Relaxed structures: Pnma Co2Si(101) on Fd-3m LaMg2(110)

5 cells of Co2Si(101) on 3 of LaMg2(110), with [10-1] along [001]; the film is strained by +3.4% and +1.6% in the plane and −1.9% along its normal. The learned potential PET-MAD placed the film on the substrate, for up to three pairs of terminations. DFT then relaxed up to 6 Å on each side of the interface, with the rest of the substrate held and the rest of the film rigid, and the same atoms of each slab alone.

The interface (120 Co, 24 La, 48 Mg and 60 Si atoms), relaxed in r2SCAN+rVV10:
252
Lattice="0 8.7588 0 -18.5803 0 0 0 0 35.84" pbc="T T F"
Mg -12.39 3.425 6.645
Mg -6.197 3.425 6.645
Mg -0.003 3.425 6.645
Mg -15.481 7.51 6.642
Mg -9.288 7.51 6.642
Mg -3.094 7.51 6.642
Mg -17.038 1.086 8.091
Mg -13.94 1.092 8.095
Mg -10.844 1.086 8.091
Mg -7.747 1.092 8.095
Mg -4.651 1.086 8.091
Mg -1.553 1.092 8.095
La -15.493 4.386 8.125
La -9.3 4.386 8.125
La -3.107 4.386 8.125
La -18.574 6.554 8.124
La -12.38 6.554 8.124
La -6.187 6.554 8.124
Mg -12.387 3.299 9.641
Mg -6.194 3.299 9.641
Mg 0 3.299 9.641
Mg -15.483 7.641 9.637
Mg -9.29 7.641 9.637
Mg -3.097 7.641 9.637
La -15.482 2.196 11.147
La -9.289 2.196 11.147
La -3.095 2.196 11.147
Mg -17.03 5.472 11.172
Mg -13.935 5.475 11.171
Mg -10.837 5.472 11.172
Mg -7.742 5.475 11.171
Mg -4.643 5.472 11.172
Mg -1.548 5.475 11.171
La -12.393 8.752 11.152
La -6.199 8.752 11.152
La -0.006 8.752 11.152
Mg -12.387 3.273 12.674
Mg -0.003 3.278 12.686
Mg -6.193 3.303 12.783
Mg -15.491 7.648 12.761
Mg -9.302 7.644 12.763
Mg -3.092 7.644 12.768
Mg -17.036 1.048 14.172
Mg -13.93 1.043 14.159
Mg -10.851 1.094 14.162
Mg -7.758 1.12 14.196
Mg -4.639 1.123 14.195
Mg -1.549 1.104 14.167
La -15.49 4.375 14.206
La -9.265 4.442 14.227
La -3.12 4.454 14.243
La -12.513 6.506 14.227
La -18.462 6.511 14.251
La -6.206 6.456 14.314
Mg -12.38 3.328 15.677
Mg -0.016 3.327 15.71
Mg -9.345 7.688 15.887
Mg -3.059 7.691 15.892
Mg -6.214 3.405 16.261
Mg -15.509 7.631 16.481
La -15.452 2.088 17.115
La -12.341 0.05 17.191
La -6.203 0.108 17.167
La -0.058 0.117 17.203
La -9.416 2.178 17.224
La -3.019 2.197 17.221
Mg -17.061 5.28 17.276
Mg -13.916 5.302 17.264
Mg -10.9 5.551 17.256
Mg -1.487 5.582 17.293
Mg -7.871 5.675 17.484
Mg -4.558 5.684 17.494
Co -9.925 7.485 18.771
Co -2.585 7.486 18.772
Co -6.255 7.395 18.89
Co -17.363 7.473 18.851
Co -13.732 7.487 18.863
Co -15.546 0.447 19.069
Co -6.258 2.377 19.124
Co -8.145 0.395 19.248
Co -13.73 2.45 19.226
Co -17.362 2.457 19.203
Si -11.815 3.657 19.19
Si -0.696 3.652 19.202
Co -4.368 0.407 19.258
Co -11.8 0.474 19.327
Co -0.719 0.458 19.326
Si -8.041 3.708 19.393
Si -4.467 3.697 19.383
Si -15.555 3.861 19.397
Co -9.947 2.29 19.521
Co -2.564 2.278 19.534
Co -2.571 4.923 19.545
Co -9.94 4.926 19.55
Co -6.251 5.052 19.609
Co -17.473 5.025 19.679
Co -13.634 5.015 19.674
Si -11.803 6.66 19.748
Si -15.547 6.576 19.765
Si -0.711 6.688 19.78
Si -8.147 6.759 19.943
Si -4.364 6.769 19.948
Si -17.351 0.479 20.506
Si -13.743 0.471 20.516
Si -6.259 0.476 20.526
Si -9.946 0.274 20.638
Si -2.57 0.263 20.647
Co -15.552 2.143 20.927
Co -8.03 2.121 21.004
Co -4.487 2.126 21.008
Co -11.886 2.204 21.012
Co -0.62 2.198 21.009
Co -11.8 4.915 21.324
Co -0.718 4.915 21.331
Co -17.404 6.822 21.273
Co -13.685 6.816 21.272
Co -10.015 6.76 21.26
Co -6.258 6.801 21.317
Co -2.505 6.755 21.267
Co -8.106 4.935 21.378
Co -4.405 4.932 21.375
Co -15.55 4.954 21.39
Si -17.395 3.532 21.505
Si -13.702 3.533 21.51
Si -6.258 3.535 21.475
Si -2.556 3.55 21.537
Si -9.957 3.55 21.536
Co -15.549 8.511 21.769
Co -11.869 8.514 21.788
Co -8.083 8.479 21.812
Co -4.436 8.479 21.815
Co -0.643 8.509 21.787
Co -17.394 1.484 22.609
Co -13.701 1.485 22.609
Co -9.97 1.494 22.594
Co -6.258 1.482 22.646
Co -2.546 1.494 22.594
Si -15.547 6.549 22.999
Si -11.839 6.506 22.973
Si -8.118 6.517 23.018
Si -4.398 6.514 23.017
Si -0.676 6.506 22.977
Co -15.548 3.208 23.151
Co -11.836 3.226 23.168
Co -8.115 3.215 23.163
Co -4.401 3.216 23.165
Co -0.679 3.225 23.167
Co -17.402 5.14 23.152
Co -13.693 5.142 23.154
Co -9.972 5.145 23.17
Co -6.258 5.118 23.157
Co -2.543 5.143 23.173
Co -9.988 7.836 23.448
Co -2.529 7.836 23.449
Co -17.41 7.837 23.463
Co -13.685 7.837 23.461
Co -6.258 7.832 23.488
Si -15.548 0.834 23.768
Si -11.832 0.856 23.767
Si -8.127 0.854 23.781
Si -4.39 0.856 23.782
Si -0.684 0.855 23.766
Si -17.406 3.223 24.514
Si -13.69 3.223 24.514
Si -9.974 3.223 24.514
Si -6.258 3.223 24.514
Si -2.542 3.223 24.514
Co -15.547 5.032 24.853
Co -11.831 5.032 24.853
Co -8.115 5.032 24.853
Co -4.399 5.032 24.853
Co -0.683 5.032 24.853
Co -17.407 0.866 25.139
Co -13.691 0.866 25.139
Co -9.975 0.866 25.139
Co -6.259 0.866 25.139
Co -2.543 0.866 25.139
Co -15.547 7.731 25.185
Co -11.832 7.731 25.185
Co -8.115 7.731 25.185
Co -4.399 7.731 25.185
Co -0.683 7.731 25.185
Si -17.405 6.362 25.328
Si -13.689 6.362 25.328
Si -9.973 6.362 25.328
Si -6.257 6.362 25.328
Si -2.541 6.362 25.328
Co -15.548 2.584 25.634
Co -11.832 2.584 25.634
Co -8.116 2.584 25.634
Co -4.4 2.584 25.634
Co -0.684 2.584 25.634
Co -17.406 4.363 26.489
Co -13.69 4.363 26.489
Co -9.974 4.363 26.489
Co -6.258 4.363 26.489
Co -2.542 4.363 26.489
Si -15.547 0.586 26.846
Si -11.831 0.586 26.846
Si -8.115 0.586 26.846
Si -4.399 0.586 26.846
Si -0.683 0.586 26.846
Co -15.548 6.074 27.041
Co -11.832 6.074 27.041
Co -8.116 6.074 27.041
Co -4.4 6.074 27.041
Co -0.683 6.074 27.041
Co -17.406 7.962 26.992
Co -13.69 7.962 26.992
Co -9.974 7.962 26.992
Co -6.258 7.962 26.992
Co -2.542 7.962 26.992
Co -17.406 1.961 27.287
Co -13.69 1.961 27.287
Co -9.974 1.961 27.287
Co -6.258 1.961 27.287
Co -2.542 1.961 27.287
Si -15.547 3.635 27.617
Si -11.831 3.635 27.617
Si -8.115 3.635 27.617
Si -4.399 3.635 27.617
Si -0.683 3.635 27.617
Si -17.405 6.301 28.591
Si -13.689 6.301 28.591
Si -9.973 6.301 28.591
Si -6.256 6.301 28.591
Si -2.54 6.301 28.591
Co -15.547 7.853 28.737
Co -11.831 7.853 28.737
Co -8.115 7.853 28.737
Co -4.399 7.853 28.737
Co -0.683 7.853 28.737
Co -17.404 3.769 28.924
Co -13.688 3.769 28.924
Co -9.972 3.769 28.924
Co -6.256 3.769 28.924
Co -2.54 3.769 28.924
Co -15.548 1.75 28.951
Co -11.832 1.75 28.951
Co -8.116 1.75 28.951
Co -4.4 1.75 28.951
Co -0.684 1.75 28.951
Si -17.406 0.448 29.054
Si -13.69 0.448 29.054
Si -9.973 0.448 29.054
Si -6.257 0.448 29.054
Si -2.541 0.448 29.054
Co -15.547 5.194 29.259
Co -11.831 5.194 29.259
Co -8.115 5.194 29.259
Co -4.399 5.194 29.259
Co -0.682 5.194 29.259

The strained slab of Pnma Co2Si(101) alone (120 Co and 60 Si atoms), relaxed in r2SCAN+rVV10:
180
Lattice="0 8.7588 0 -18.5803 0 0 0 0 24" pbc="T T F"
Co -17.409 7.718 6.9
Co -13.693 7.718 6.9
Co -9.976 7.718 6.9
Co -6.261 7.718 6.9
Co -2.544 7.718 6.9
Si -15.551 3.705 7.037
Si -11.835 3.705 7.037
Si -8.119 3.706 7.037
Si -4.403 3.705 7.037
Si -0.686 3.706 7.037
Co -15.551 0.328 7.221
Co -11.835 0.329 7.221
Co -8.119 0.329 7.221
Co -4.402 0.328 7.221
Co -0.686 0.328 7.221
Co -17.409 2.383 7.21
Co -13.693 2.383 7.21
Co -9.977 2.383 7.21
Co -6.261 2.383 7.21
Co -2.544 2.383 7.21
Co -17.408 5.012 7.431
Co -13.693 5.012 7.431
Co -9.977 5.012 7.431
Co -6.26 5.012 7.431
Co -2.545 5.012 7.431
Si -15.551 6.536 7.506
Si -11.835 6.536 7.506
Si -8.119 6.535 7.505
Si -4.402 6.536 7.506
Si -0.686 6.534 7.504
Si -17.409 0.492 8.546
Si -13.693 0.492 8.546
Si -9.977 0.492 8.546
Si -6.261 0.492 8.546
Si -2.544 0.492 8.546
Co -15.551 2.151 8.838
Co -11.835 2.151 8.838
Co -8.119 2.151 8.838
Co -4.402 2.151 8.838
Co -0.686 2.151 8.838
Co -17.409 6.79 9.113
Co -13.693 6.79 9.113
Co -9.976 6.79 9.113
Co -6.261 6.79 9.113
Co -2.544 6.79 9.113
Co -15.55 4.932 9.178
Co -11.835 4.932 9.178
Co -8.118 4.932 9.178
Co -4.402 4.932 9.179
Co -0.686 4.932 9.178
Si -17.409 3.544 9.296
Si -13.693 3.544 9.296
Si -9.977 3.544 9.296
Si -6.26 3.544 9.296
Si -2.545 3.544 9.296
Co -15.551 8.512 9.673
Co -11.835 8.512 9.673
Co -8.118 8.512 9.673
Co -4.402 8.512 9.672
Co -0.686 8.512 9.673
Co -17.409 1.553 10.52
Co -13.693 1.553 10.52
Co -9.977 1.553 10.52
Co -6.261 1.553 10.52
Co -2.545 1.553 10.52
Si -15.551 6.518 10.818
Si -11.835 6.518 10.818
Si -8.118 6.518 10.818
Si -4.402 6.518 10.818
Si -0.686 6.519 10.818
Co -15.551 3.258 10.999
Co -11.835 3.258 10.999
Co -8.119 3.258 10.999
Co -4.402 3.258 10.999
Co -0.686 3.258 10.999
Co -17.409 5.14 10.985
Co -13.692 5.14 10.985
Co -9.976 5.14 10.985
Co -6.26 5.14 10.985
Co -2.544 5.14 10.985
Co -17.409 7.84 11.312
Co -13.693 7.84 11.312
Co -9.977 7.84 11.312
Co -6.26 7.84 11.312
Co -2.544 7.84 11.312
Si -15.551 0.871 11.637
Si -11.835 0.871 11.637
Si -8.119 0.871 11.637
Si -4.403 0.871 11.637
Si -0.687 0.871 11.637
Si -17.409 3.24 12.36
Si -13.693 3.24 12.36
Si -9.977 3.24 12.36
Si -6.261 3.24 12.36
Si -2.544 3.24 12.36
Co -15.55 5.048 12.699
Co -11.834 5.048 12.699
Co -8.118 5.048 12.699
Co -4.402 5.048 12.699
Co -0.686 5.048 12.699
Co -17.41 0.882 12.985
Co -13.694 0.882 12.985
Co -9.977 0.882 12.985
Co -6.261 0.882 12.985
Co -2.545 0.882 12.985
Co -15.55 7.747 13.031
Co -11.834 7.747 13.031
Co -8.118 7.747 13.031
Co -4.402 7.747 13.031
Co -0.686 7.747 13.031
Si -17.408 6.378 13.174
Si -13.692 6.378 13.174
Si -9.976 6.378 13.174
Si -6.26 6.378 13.174
Si -2.544 6.378 13.174
Co -15.551 2.6 13.479
Co -11.835 2.6 13.479
Co -8.119 2.6 13.479
Co -4.402 2.6 13.479
Co -0.686 2.6 13.479
Co -17.409 4.379 14.335
Co -13.693 4.379 14.335
Co -9.977 4.379 14.335
Co -6.261 4.379 14.335
Co -2.545 4.379 14.335
Si -15.55 0.602 14.692
Si -11.834 0.602 14.692
Si -8.118 0.602 14.692
Si -4.402 0.602 14.692
Si -0.686 0.602 14.692
Co -17.409 7.978 14.838
Co -13.693 7.978 14.838
Co -9.977 7.978 14.838
Co -6.26 7.978 14.838
Co -2.544 7.978 14.838
Co -15.551 6.09 14.887
Co -11.835 6.09 14.887
Co -8.118 6.09 14.887
Co -4.402 6.09 14.887
Co -0.686 6.09 14.887
Co -17.409 1.978 15.133
Co -13.693 1.978 15.133
Co -9.977 1.978 15.133
Co -6.26 1.978 15.133
Co -2.544 1.978 15.133
Si -15.55 3.651 15.463
Si -11.834 3.651 15.463
Si -8.118 3.651 15.463
Si -4.402 3.651 15.463
Si -0.686 3.651 15.463
Si -17.407 6.318 16.436
Si -13.691 6.318 16.436
Si -9.975 6.318 16.436
Si -6.259 6.318 16.436
Si -2.543 6.318 16.436
Co -15.55 7.869 16.583
Co -11.834 7.869 16.583
Co -8.118 7.869 16.583
Co -4.402 7.869 16.583
Co -0.686 7.869 16.583
Co -15.551 1.767 16.797
Co -11.835 1.767 16.797
Co -8.119 1.767 16.797
Co -4.403 1.767 16.797
Co -0.687 1.767 16.797
Co -17.407 3.785 16.77
Co -13.691 3.785 16.77
Co -9.975 3.785 16.77
Co -6.259 3.785 16.77
Co -2.543 3.785 16.77
Si -17.408 0.464 16.9
Si -13.692 0.464 16.9
Si -9.976 0.464 16.9
Si -6.26 0.464 16.9
Si -2.544 0.464 16.9
Co -15.55 5.21 17.105
Co -11.833 5.21 17.105
Co -8.117 5.21 17.105
Co -4.401 5.21 17.105
Co -0.685 5.21 17.105

The interface (120 Co, 24 La, 48 Mg and 60 Si atoms), relaxed in r2SCAN+rVV10:
252
Lattice="0 8.7588 0 -18.5803 0 0 0 0 35.84" pbc="T T F"
Mg -17.034 5.476 6.896
Mg -13.941 5.47 6.894
Mg -10.84 5.476 6.896
Mg -7.747 5.47 6.894
Mg -4.647 5.476 6.896
Mg -1.554 5.47 6.894
La -15.48 2.269 7
La -9.287 2.269 7
La -3.093 2.269 7
La -12.392 8.668 7.004
La -6.198 8.668 7.004
La -0.005 8.668 7.004
Mg -12.386 3.209 8.222
Mg -6.192 3.209 8.222
Mg 0.001 3.209 8.222
Mg -15.483 7.732 8.227
Mg -9.289 7.732 8.227
Mg -3.096 7.732 8.227
La -15.488 4.299 9.742
La -9.294 4.299 9.742
La -3.101 4.299 9.742
La -12.39 6.649 9.738
La -6.197 6.649 9.738
La -0.003 6.649 9.738
Mg -17.031 1.097 9.86
Mg -13.932 1.092 9.861
Mg -10.838 1.097 9.86
Mg -7.739 1.092 9.861
Mg -4.644 1.097 9.86
Mg -1.545 1.092 9.861
Mg -12.387 3.285 11.329
Mg -6.193 3.285 11.329
Mg 0 3.285 11.329
Mg -15.484 7.664 11.329
Mg -9.29 7.664 11.329
Mg -3.097 7.664 11.329
Mg -14.047 5.408 12.686
Mg -10.727 5.409 12.685
La -12.386 0.141 12.808
La -6.156 0.009 12.932
La -0.037 0.009 12.933
La -15.491 2.141 12.917
La -9.283 2.142 12.917
La -3.097 2.176 12.893
Mg -17.052 5.511 12.938
Mg -7.723 5.51 12.937
Mg -4.627 5.497 12.902
Mg -1.567 5.497 12.902
Mg -6.18 3.232 14.211
Mg -0.013 3.233 14.212
Mg -12.387 3.356 14.354
Mg -3.097 7.714 14.409
Mg -15.513 7.696 14.47
Mg -9.258 7.696 14.469
La -12.384 6.855 15.007
Mg -16.973 1.247 16.008
Mg -7.802 1.246 16.009
Mg -4.603 1.227 16.035
Mg -1.59 1.227 16.034
Mg -13.907 1.172 16.053
Mg -10.867 1.175 16.052
La -15.512 4.288 16.264
La -9.26 4.29 16.261
La -3.099 4.378 16.316
La -18.154 6.957 16.83
La -6.611 6.958 16.83
Mg -18.56 3.57 16.895
Mg -6.217 3.568 16.895
Mg -12.385 4.453 17.098
Mg -3.091 7.407 17.324
Mg -14.384 7.074 17.376
Mg -10.38 7.077 17.375
Si -12.382 0.179 18.281
Si -16.119 0.17 18.407
Si -8.645 0.168 18.409
Si -4.945 0.189 18.492
Si -1.237 0.191 18.491
Co -3.091 1.864 18.513
Co -17.95 1.813 18.594
Co -6.813 1.811 18.594
Co -14.267 1.914 18.587
Co -10.495 1.913 18.586
Co -14.273 4.62 18.901
Co -10.491 4.62 18.9
Co -3.091 4.696 18.923
Co -12.382 6.633 18.892
Co -4.929 6.619 18.941
Co -1.253 6.62 18.942
Co -17.954 4.656 18.969
Co -6.809 4.657 18.969
Co -16.192 6.592 18.96
Co -8.572 6.591 18.959
Si -16.12 3.261 19.122
Si -8.643 3.261 19.12
Si -4.915 3.275 19.162
Si -1.267 3.275 19.165
Si -12.381 3.243 19.278
Co -17.958 8.348 19.62
Co -6.805 8.347 19.621
Co -14.231 8.388 19.562
Co -10.533 8.387 19.563
Co -3.091 8.388 19.679
Co -12.381 1.269 20.326
Co -16.088 1.311 20.358
Co -8.675 1.311 20.357
Co -4.951 1.334 20.39
Co -1.231 1.333 20.39
Si -17.964 6.275 20.54
Si -14.239 6.275 20.457
Si -10.524 6.275 20.457
Si -6.799 6.274 20.541
Si -3.091 6.285 20.565
Co -17.952 3.027 20.789
Co -14.246 3.041 20.79
Co -10.516 3.041 20.789
Co -6.811 3.027 20.788
Co -3.091 3.054 20.775
Co -16.095 4.911 20.761
Co -8.668 4.91 20.76
Co -4.949 4.922 20.769
Co -1.234 4.923 20.77
Co -12.382 4.95 20.798
Co -16.079 7.621 21.142
Co -12.382 7.605 21.124
Co -8.684 7.621 21.142
Co -4.959 7.618 21.157
Co -1.223 7.618 21.157
Si -17.945 0.728 21.534
Si -14.233 0.706 21.514
Si -10.529 0.706 21.514
Si -6.817 0.728 21.534
Si -3.091 0.768 21.567
Si -12.381 3.046 22.148
Si -16.1 3.05 22.163
Si -8.663 3.05 22.163
Si -4.951 3.06 22.163
Si -1.232 3.059 22.163
Co -17.954 4.838 22.467
Co -14.247 4.849 22.468
Co -10.516 4.849 22.467
Co -6.809 4.837 22.466
Co -3.092 4.845 22.469
Co -16.088 0.67 22.837
Co -12.381 0.668 22.827
Co -8.674 0.67 22.836
Co -4.957 0.668 22.845
Co -1.225 0.668 22.845
Co -17.944 7.541 22.82
Co -14.234 7.544 22.825
Co -10.529 7.544 22.825
Co -6.819 7.541 22.82
Co -3.091 7.545 22.818
Si -16.094 6.163 22.991
Si -12.382 6.164 22.992
Si -8.67 6.163 22.991
Si -4.952 6.164 23
Si -1.231 6.164 23
Co -17.955 2.394 23.321
Co -14.236 2.398 23.312
Co -10.527 2.398 23.312
Co -6.808 2.394 23.321
Co -3.091 2.401 23.318
Co -16.098 4.135 24.168
Co -12.382 4.135 24.168
Co -8.666 4.135 24.168
Co -4.95 4.135 24.168
Co -1.234 4.135 24.168
Si -17.955 0.382 24.498
Si -14.239 0.382 24.498
Si -10.523 0.382 24.498
Si -6.807 0.382 24.498
Si -3.091 0.382 24.498
Co -17.957 5.877 24.675
Co -14.241 5.877 24.675
Co -10.525 5.877 24.675
Co -6.809 5.877 24.675
Co -3.093 5.877 24.675
Co -16.096 7.775 24.67
Co -12.38 7.775 24.67
Co -8.664 7.775 24.67
Co -4.948 7.775 24.67
Co -1.232 7.775 24.67
Co -16.098 1.706 25.002
Co -12.382 1.706 25.002
Co -8.666 1.706 25.002
Co -4.95 1.706 25.002
Co -1.234 1.706 25.002
Si -17.956 3.525 25.306
Si -14.239 3.525 25.306
Si -10.523 3.525 25.306
Si -6.807 3.525 25.306
Si -3.091 3.525 25.306
Si -16.098 5.869 25.992
Si -12.382 5.869 25.992
Si -8.666 5.869 25.992
Si -4.95 5.869 25.992
Si -1.234 5.869 25.992
Co -17.955 7.688 26.37
Co -14.239 7.688 26.37
Co -10.523 7.688 26.37
Co -6.807 7.688 26.37
Co -3.091 7.688 26.37
Co -17.956 1.657 26.699
Co -14.24 1.657 26.699
Co -10.524 1.657 26.699
Co -6.808 1.657 26.699
Co -3.092 1.657 26.699
Co -16.098 3.506 26.67
Co -12.382 3.506 26.67
Co -8.665 3.506 26.67
Co -4.949 3.506 26.67
Co -1.233 3.506 26.67
Si -16.097 0.269 26.921
Si -12.381 0.269 26.921
Si -8.665 0.269 26.921
Si -4.949 0.269 26.921
Si -1.233 0.269 26.921
Co -17.956 5.201 27.132
Co -14.24 5.201 27.132
Co -10.524 5.201 27.132
Co -6.808 5.201 27.132
Co -3.092 5.201 27.132
Co -16.099 6.971 27.963
Co -12.383 6.971 27.963
Co -8.667 6.971 27.963
Co -4.951 6.971 27.963
Co -1.235 6.971 27.963
Si -17.955 3.234 28.41
Si -14.239 3.234 28.41
Si -10.523 3.234 28.41
Si -6.807 3.234 28.41
Si -3.091 3.234 28.41
Co -16.096 1.918 28.471
Co -12.38 1.918 28.471
Co -8.664 1.918 28.471
Co -4.948 1.918 28.471
Co -1.232 1.918 28.471
Co -17.955 8.713 28.455
Co -14.239 8.713 28.455
Co -10.523 8.713 28.455
Co -6.807 8.713 28.455
Co -3.091 8.713 28.455
Co -16.099 4.669 28.75
Co -12.383 4.669 28.75
Co -8.666 4.669 28.75
Co -4.95 4.669 28.75
Co -1.234 4.669 28.75
Si -17.956 6.416 29.024
Si -14.24 6.416 29.024
Si -10.524 6.416 29.024
Si -6.808 6.416 29.024
Si -3.092 6.416 29.024

The strained slab of Pnma Co2Si(101) alone (120 Co and 60 Si atoms), relaxed in r2SCAN+rVV10:
180
Lattice="0 8.7588 0 -18.5803 0 0 0 0 24" pbc="T T F"
Si -16.097 0.171 6.716
Si -12.381 0.168 6.717
Si -8.665 0.171 6.716
Si -4.949 0.168 6.717
Si -1.232 0.171 6.716
Co -17.954 1.929 6.986
Co -14.239 1.929 6.987
Co -10.522 1.929 6.987
Co -6.807 1.929 6.987
Co -3.09 1.929 6.987
Si -16.097 3.37 7.282
Si -12.381 3.37 7.282
Si -8.665 3.37 7.282
Si -4.949 3.37 7.282
Si -1.233 3.37 7.282
Co -17.956 4.684 7.282
Co -14.239 4.684 7.282
Co -10.523 4.683 7.282
Co -6.807 4.684 7.282
Co -3.091 4.683 7.282
Co -16.097 6.609 7.275
Co -12.381 6.608 7.275
Co -8.664 6.609 7.275
Co -4.949 6.608 7.275
Co -1.231 6.609 7.275
Co -17.955 8.377 7.775
Co -14.24 8.377 7.775
Co -10.522 8.377 7.774
Co -6.807 8.377 7.774
Co -3.09 8.377 7.774
Co -16.097 1.389 8.627
Co -12.381 1.389 8.626
Co -8.665 1.389 8.627
Co -4.949 1.389 8.626
Co -1.233 1.389 8.626
Si -17.955 6.319 8.814
Si -14.239 6.319 8.814
Si -10.523 6.319 8.813
Si -6.807 6.319 8.814
Si -3.091 6.319 8.813
Co -17.955 3.071 9.073
Co -14.239 3.071 9.073
Co -10.523 3.071 9.073
Co -6.807 3.071 9.073
Co -3.091 3.071 9.073
Co -16.097 4.941 9.063
Co -12.381 4.941 9.063
Co -8.665 4.941 9.063
Co -4.949 4.941 9.063
Co -1.233 4.941 9.063
Co -16.097 7.664 9.376
Co -12.38 7.664 9.375
Co -8.665 7.664 9.376
Co -4.949 7.664 9.375
Co -1.233 7.664 9.376
Si -17.955 0.702 9.744
Si -14.239 0.702 9.744
Si -10.523 0.702 9.743
Si -6.807 0.702 9.743
Si -3.091 0.702 9.743
Si -16.097 3.059 10.429
Si -12.381 3.058 10.429
Si -8.665 3.059 10.429
Si -4.949 3.058 10.429
Si -1.233 3.059 10.429
Co -17.955 4.85 10.737
Co -14.239 4.85 10.737
Co -10.523 4.85 10.737
Co -6.807 4.85 10.737
Co -3.091 4.85 10.737
Co -16.097 0.694 11.077
Co -12.381 0.694 11.077
Co -8.665 0.694 11.077
Co -4.949 0.694 11.077
Co -1.232 0.694 11.077
Co -17.955 7.56 11.081
Co -14.239 7.56 11.081
Co -10.523 7.56 11.081
Co -6.806 7.56 11.081
Co -3.091 7.56 11.081
Si -16.097 6.19 11.248
Si -12.381 6.19 11.248
Si -8.665 6.19 11.248
Si -4.949 6.19 11.248
Si -1.233 6.19 11.248
Co -17.955 2.411 11.584
Co -14.239 2.411 11.584
Co -10.523 2.411 11.584
Co -6.807 2.411 11.584
Co -3.091 2.411 11.584
Co -16.097 4.158 12.422
Co -12.381 4.158 12.422
Co -8.665 4.158 12.422
Co -4.949 4.158 12.422
Co -1.233 4.158 12.422
Si -17.954 0.405 12.752
Si -14.238 0.405 12.752
Si -10.522 0.405 12.752
Si -6.806 0.405 12.752
Si -3.09 0.405 12.752
Co -17.956 5.901 12.929
Co -14.24 5.901 12.929
Co -10.524 5.901 12.929
Co -6.808 5.901 12.929
Co -3.092 5.901 12.929
Co -16.096 7.798 12.924
Co -12.38 7.798 12.924
Co -8.664 7.798 12.924
Co -4.947 7.798 12.924
Co -1.231 7.798 12.924
Co -16.097 1.73 13.256
Co -12.381 1.73 13.256
Co -8.665 1.73 13.256
Co -4.949 1.73 13.256
Co -1.233 1.73 13.256
Si -17.955 3.548 13.56
Si -14.239 3.548 13.56
Si -10.523 3.548 13.56
Si -6.806 3.548 13.56
Si -3.09 3.548 13.56
Si -16.097 5.892 14.246
Si -12.381 5.892 14.246
Si -8.665 5.892 14.246
Si -4.949 5.892 14.246
Si -1.233 5.892 14.246
Co -17.954 7.711 14.625
Co -14.238 7.711 14.625
Co -10.522 7.711 14.625
Co -6.806 7.711 14.625
Co -3.09 7.711 14.625
Co -16.097 3.529 14.924
Co -12.381 3.529 14.924
Co -8.665 3.529 14.924
Co -4.949 3.529 14.924
Co -1.233 3.529 14.924
Co -17.956 1.681 14.953
Co -14.239 1.681 14.953
Co -10.523 1.681 14.953
Co -6.807 1.681 14.953
Co -3.091 1.681 14.953
Si -16.096 0.292 15.175
Si -12.38 0.292 15.175
Si -8.664 0.292 15.175
Si -4.948 0.292 15.175
Si -1.232 0.292 15.175
Co -17.956 5.224 15.386
Co -14.239 5.224 15.386
Co -10.523 5.224 15.386
Co -6.807 5.224 15.386
Co -3.091 5.224 15.386
Co -16.098 6.994 16.217
Co -12.382 6.994 16.217
Co -8.666 6.994 16.217
Co -4.95 6.994 16.217
Co -1.234 6.994 16.217
Co -16.095 1.941 16.725
Co -12.379 1.941 16.725
Co -8.663 1.941 16.725
Co -4.947 1.941 16.725
Co -1.231 1.941 16.725
Si -17.954 3.257 16.664
Si -14.238 3.257 16.664
Si -10.522 3.257 16.664
Si -6.806 3.257 16.664
Si -3.09 3.257 16.664
Co -17.954 8.737 16.709
Co -14.238 8.737 16.709
Co -10.522 8.737 16.709
Co -6.806 8.737 16.709
Co -3.09 8.737 16.709
Co -16.098 4.693 17.005
Co -12.382 4.693 17.005
Co -8.666 4.693 17.005
Co -4.95 4.693 17.005
Co -1.234 4.693 17.005
Si -17.955 6.439 17.278
Si -14.239 6.439 17.278
Si -10.523 6.439 17.278
Si -6.807 6.439 17.278
Si -3.091 6.439 17.278
